Relaxed point defects in Co8Ga (I4/mmm)

Each is one defect in a periodic cell, named by the atoms that it adds and removes. Nearby atoms may have rearranged, and its site needn't be the most stable one. Unless it was free, the lattice is the bulk crystal's, which may come from another functional.

One interstitial O atom (Co64Ga8O, net moment 113.5 μB), relaxed in r2SCAN with the lattice free:
73
Lattice="0 -7.5594 7.0985 7.5588 0 7.0985 -7.5588 0 7.0985" pbc="T T T"
Co 0.008 -2.566 3.539
Ga 0.008 -0.009 3.539
Co 2.559 -0.018 3.523
Co -2.543 -0.018 3.555
Co -1.19 -3.775 5.302
Co 1.229 -3.785 5.309
Co -1.29 -1.302 5.316
Co 1.3 -1.32 5.302
Co -3.771 -1.208 5.318
Co 3.787 -1.25 5.29
Co -2.367 -4.951 7.089
Co 0.041 -4.998 7.089
Co 0.014 -2.575 7.089
Co -5.073 -2.462 7.089
Co -2.47 -2.462 7.089
Co 2.487 -2.515 7.089
Co 2.456 -0.114 7.089
Co 5.118 -0.114 7.089
Ga -7.518 -0.007 7.089
Ga -0.025 -0.007 7.089
Co -1.253 -6.267 8.877
Co 1.317 -6.257 8.867
Co -1.19 -3.775 8.875
Co 1.229 -3.785 8.868
Ga 3.787 -3.792 8.874
Ga -3.771 -3.734 8.89
Co -6.253 -1.302 8.861
Co -1.29 -1.302 8.861
Co 1.3 -1.32 8.875
Co 6.275 -1.32 8.875
Co -3.771 -1.208 8.859
Co 3.787 -1.25 8.887
Co -5.087 -5.076 10.635
Co -2.456 -5.076 10.635
Co 2.472 -5.076 10.64
Co 5.103 -5.076 10.64
Co 0.008 -4.998 10.638
Co 0.008 -2.566 10.638
Co -5.079 -2.481 10.635
Co -2.464 -2.481 10.635
Co 2.48 -2.481 10.64
Co 5.095 -2.481 10.64
Co -2.543 -0.018 10.622
Ga 0.008 -0.009 10.638
Co 2.559 -0.018 10.654
Co 3.787 -6.342 12.257
Co -6.241 -6.257 12.408
Co -3.771 -6.344 12.403
Co -1.302 -6.257 12.408
Co 1.269 -6.267 12.398
Co 6.305 -6.267 12.398
Ga -3.771 -3.792 12.401
Co -1.213 -3.785 12.407
Co 1.206 -3.775 12.4
Ga 3.787 -3.734 12.385
Co -1.284 -1.32 12.401
Co 1.306 -1.302 12.415
Co -4.981 -7.552 14.187
Co -2.562 -7.552 14.187
O 3.787 -6.277 14.187
Co -5.063 -5.088 14.187
Co -2.48 -5.088 14.187
Co -0.025 -4.998 14.187
Co 2.382 -4.951 14.187
Co 0.002 -2.575 14.187
Co -2.471 -2.515 14.187
Co -3.771 -6.344 15.971
Co -1.302 -6.257 15.966
Co 1.269 -6.267 15.976
Co -1.213 -3.785 15.967
Co 1.206 -3.775 15.974
Co 3.787 -6.342 16.117
Co 0.008 -4.998 17.736
